Relaxed structures from a DFT study of interstitial H in amorphous In-Ga-Zn oxide (In:Ga:Zn = 5:1:6)

They can include metastable forms and reference structures, such as a clean host or a free molecule. Learned potentials proposed many of the starting structures, and made any amorphous part.

A periodic cell (Ga6HIn30O90Zn36, charge -1), relaxed in HSE06:
163
Lattice="12.7649 0 0 0 12.7649 0 0 0 12.7649" pbc="T T T"
O 2.976 4.431 0.235
Zn 3.026 6.555 0.22
Zn 7.351 8.416 0.294
Ga 1.882 12.705 0.295
O 7.398 10.43 0.383
O 8.598 6.915 0.476
Zn 10.349 7.802 0.47
Zn 5.884 4.899 0.555
O 5.056 6.685 0.631
O 9.368 12.583 0.557
Zn 3.657 2.715 0.744
O 5.599 2.979 0.657
Zn 9.056 2.419 0.871
O 9.63 4.354 0.986
O 0.037 4.764 0.967
O 11.053 2.054 1.213
Ga 11.342 3.858 1.572
O 10.118 9.518 1.564
O 4.097 9.793 1.72
O 5.37 0.039 1.822
O 0.565 9.286 1.827
O 2.104 6.571 1.875
In 0.148 7.095 1.898
Zn 1.894 4.471 1.958
In 5.979 10.636 2.017
O 2.065 12.184 2.035
Zn 6.232 1.925 2.123
O 11.744 12.313 2.052
O 6.769 8.59 2.2
O 8.095 1.603 2.285
In 8.865 5.822 2.31
O 10.886 6.65 2.265
Ga 5.733 7.094 2.327
O 6.763 5.482 2.36
Zn 8.741 12.533 2.476
O 2.929 2.54 2.621
In 11.823 10.449 2.821
Zn 8.662 9.252 2.921
In 3.557 0.463 2.982
In 2.483 10.243 2.976
In 11.548 1.233 3.234
O 11.65 3.406 3.341
O 7.696 11.009 3.295
Zn 2.873 6.711 3.67
O 8.739 7.408 3.809
O 6.276 2.72 3.935
O 8.881 4.196 3.883
O 2.093 4.913 3.95
O 4.814 6.955 3.852
O 3.978 11.343 3.998
Zn 6.851 4.566 4.096
O 0.21 7.293 4.098
O 9.668 0.634 4.16
Zn 8.349 2.197 4.208
In 10.863 7.426 4.247
O 0.722 10.591 4.201
O 10.686 9.554 4.292
O 2.73 8.591 4.393
O 0.227 1.057 4.672
Ga 10.523 4.001 4.68
In 2.814 3.086 4.77
O 3.748 1.189 4.907
Zn 0.919 8.822 5.036
Zn 0.589 5.332 5.206
O 11.316 5.546 5.159
Zn 7.258 11.065 5.24
In 4.53 8.36 5.444
Zn 0.567 12.094 5.438
In 5.673 1.764 5.699
O 7.057 5.566 5.777
In 8.032 7.407 5.792
O 6.624 8.93 5.809
O 10.607 2.696 5.939
O 6.096 12.474 5.875
Zn 9.847 12.696 5.944
O 1.213 3.47 6.038
In 4.022 11.921 5.99
Zn 12.517 2.164 6.152
O 7.637 2.444 6.327
O 4.424 3.41 6.291
O 10.037 7.826 6.296
O 3.934 6.623 6.439
In 10.649 9.882 6.418
O 8.815 10.978 6.377
O 11.586 11.831 6.374
Zn 5.239 5.21 6.545
O 2.036 12.08 6.697
O 0.051 9.03 6.821
O 4.36 9.954 6.901
Zn 11.117 6.288 7.021
Zn 7.875 4.34 7.204
O 0.316 5.775 7.203
H 0.488 9.803 7.199
O 9.647 5.175 7.577
O 4.207 0.721 7.728
Zn 10.532 3.358 7.784
O 9.537 0.206 8.003
In 6.235 9.21 7.967
In 1.143 3.957 8.112
Zn 0.518 7.447 8.096
In 8.068 1.609 8.199
O 12.261 2.619 8.164
O 6.129 4.362 8.213
Ga 2.298 0.263 8.261
Zn 11.505 12.296 8.311
O 5.884 7.205 8.388
In 4.332 2.842 8.472
In 3.792 6.688 8.505
O 8.237 9.036 8.509
O 10.742 10.432 8.57
O 3.01 4.702 8.661
O 2.215 8.033 8.744
In 8.654 11.096 8.659
O 2.143 2.026 8.806
Zn 5.465 12.692 8.926
O 9.078 3.138 9.034
O 6.448 11.101 9.001
O 11.511 7.182 9.053
In 3.668 9.856 9.052
O 6.319 1.652 9.204
O 0.389 12.656 9.187
Zn 10.064 5.793 9.411
O 2.869 11.702 9.461
In 6.447 5.665 9.795
In 11.216 9.018 9.963
In 0.274 1.792 10.186
O 8.394 6.315 10.179
Zn 8.23 8.218 10.243
O 0.808 3.834 10.445
Zn 1.169 11.319 10.373
O 4.423 3.103 10.542
O 4.463 6.123 10.49
O 0.43 9.414 10.489
Zn 9.973 2.901 10.741
Zn 1.781 7.97 10.652
O 8.501 11.45 10.761
O 11.119 1.41 10.907
In 2.9 4.489 10.857
O 10.643 4.834 11.062
Zn 6.607 10.668 11.185
In 6.328 2.642 11.302
O 1.645 6.197 11.338
O 6.587 8.597 11.258
O 9.765 8.79 11.397
Zn 4.932 7.717 11.519
O 6.909 4.679 11.638
O 6.327 0.615 11.736
In 12.58 5.337 11.677
Zn 8.248 0.347 11.765
O 8.439 2.294 11.803
Zn 8.797 5.367 11.973
O 3.14 8.312 11.978
O 4.876 11.117 11.965
O 11.495 11.047 12.066
O 0.637 0.883 12.18
O 1.776 11.014 12.256
O 12.215 7.539 12.639
In 0.145 9.656 12.607
In 9.466 10.611 12.559
In 11.433 0.343 12.74
Zn 3.483 10.043 12.674
Ga 4.972 12.761 12.71
O 3.411 0.931 12.761

A periodic cell (Ga6In30O90Zn36), relaxed in r2SCAN:
162
Lattice="12.7649 0 0 0 12.7649 0 0 0 12.7649" pbc="T T T"
O 2.932 4.425 0.247
Zn 3.011 6.597 0.17
Zn 7.307 8.445 0.283
Ga 1.865 12.738 0.332
O 7.323 10.455 0.371
O 8.547 6.945 0.488
Zn 10.291 7.831 0.471
O 9.314 12.604 0.517
O 5.599 2.974 0.606
Zn 5.889 4.898 0.559
O 5.038 6.675 0.604
Zn 9.02 2.441 0.85
Zn 3.648 2.724 0.752
O 12.756 4.838 0.932
O 9.582 4.384 0.979
O 11.022 2.076 1.16
Ga 11.31 3.884 1.525
O 10.076 9.545 1.586
O 5.425 0.061 1.75
O 4.081 9.792 1.656
O 2.088 6.632 1.823
O 0.559 9.281 1.823
Zn 1.844 4.551 1.903
In 0.105 7.094 1.878
O 11.768 12.33 1.995
Zn 6.235 2.009 2.121
In 5.94 10.659 2.086
O 2.091 12.193 2.066
O 6.737 8.599 2.214
O 8.09 1.633 2.299
In 8.844 5.866 2.344
O 10.836 6.706 2.278
Ga 5.709 7.09 2.301
O 6.754 5.492 2.365
Zn 8.723 12.553 2.456
O 3.035 2.48 2.647
In 11.825 10.471 2.808
Zn 8.614 9.236 2.928
In 3.639 0.442 2.974
In 2.502 10.234 2.958
In 11.563 1.254 3.192
O 11.642 3.425 3.3
O 7.715 11.025 3.293
Zn 2.808 6.717 3.637
O 4.764 6.881 3.808
O 6.263 2.829 3.909
O 8.87 4.24 3.9
O 2.062 4.888 3.875
O 8.728 7.489 3.925
O 4.135 11.292 3.972
O 9.685 0.635 4.136
O 0.24 7.271 4.09
Zn 8.377 2.241 4.203
Zn 6.867 4.679 4.169
O 0.759 10.607 4.186
In 10.866 7.454 4.282
O 2.723 8.592 4.381
O 10.821 9.578 4.36
O 0.28 1.085 4.634
In 2.796 3.055 4.736
Ga 10.527 4.009 4.661
O 3.781 1.134 4.956
Zn 0.886 8.821 5.046
O 11.331 5.545 5.146
Zn 0.59 5.335 5.169
Zn 7.34 11.071 5.237
In 4.561 8.312 5.354
Zn 0.565 12.114 5.386
In 5.729 1.817 5.652
O 7.076 5.721 5.84
O 6.546 9.043 5.812
O 10.606 2.699 5.922
O 6.212 12.516 5.906
Zn 9.869 12.661 5.904
O 1.2 3.475 6.016
In 8.101 7.614 6.002
In 4.146 11.959 5.988
Zn 12.504 2.144 6.134
O 7.663 2.539 6.276
O 4.418 3.389 6.305
O 8.918 10.905 6.336
O 3.942 6.61 6.418
O 10.181 7.868 6.385
O 11.645 11.936 6.42
Zn 5.24 5.201 6.505
In 10.911 9.909 6.48
O 2.054 11.931 6.675
O 0.341 9.14 6.91
O 4.155 9.881 6.872
Zn 11.153 6.243 7.008
Zn 7.873 4.421 7.233
O 0.329 5.787 7.201
O 9.662 5.195 7.588
In 2.183 9.992 7.723
O 4.168 0.547 7.834
Zn 10.508 3.351 7.776
O 9.507 0.181 7.964
In 6.005 9.35 7.957
In 8.048 1.602 8.121
O 12.233 2.582 8.142
In 1.097 3.951 8.1
Zn 0.428 7.494 8.067
O 6.11 4.49 8.2
Ga 2.306 0.186 8.313
O 8.088 8.949 8.322
Zn 11.458 12.361 8.376
In 4.292 2.803 8.456
In 3.712 6.628 8.484
O 2.974 4.659 8.649
O 5.64 7.453 8.611
O 10.732 10.438 8.605
In 8.626 11.027 8.569
O 2.217 8.066 8.685
O 2.138 1.973 8.792
O 9.037 3.137 9.008
O 6.406 11.097 9.006
O 6.261 1.744 9.081
O 11.562 7.163 9.192
O 2.709 11.325 9.236
O 0.392 12.648 9.209
Zn 5.463 12.724 9.17
Zn 10.055 5.827 9.41
In 6.397 5.75 9.815
In 11.21 9.043 10.043
O 8.366 6.36 10.139
Zn 8.173 8.265 10.136
In 0.254 1.798 10.189
O 0.761 3.859 10.415
Zn 1.171 11.314 10.418
O 4.375 3.069 10.537
O 4.388 6.085 10.517
O 0.45 9.416 10.483
Zn 1.815 8.023 10.606
Zn 9.94 2.907 10.717
O 8.469 11.434 10.701
O 11.067 1.382 10.843
In 2.856 4.471 10.867
O 10.582 4.832 11.055
In 6.318 2.686 11.245
O 6.564 8.613 11.228
Zn 6.575 10.672 11.176
O 1.636 6.244 11.305
O 9.658 8.793 11.376
O 6.256 0.596 11.504
Zn 4.942 7.692 11.503
O 6.901 4.718 11.631
In 12.523 5.441 11.609
Zn 8.217 0.346 11.675
O 8.401 2.283 11.782
O 4.812 11.18 11.821
O 3.176 8.349 11.907
Zn 8.778 5.407 11.972
O 11.45 11.012 12.012
O 0.613 0.901 12.19
O 1.763 11.049 12.274
Ga 4.978 0.023 12.648
O 12.141 7.564 12.605
In 0.145 9.665 12.609
Zn 3.494 10.08 12.605
In 9.404 10.614 12.552
In 11.392 0.338 12.699
O 3.402 0.948 12.751
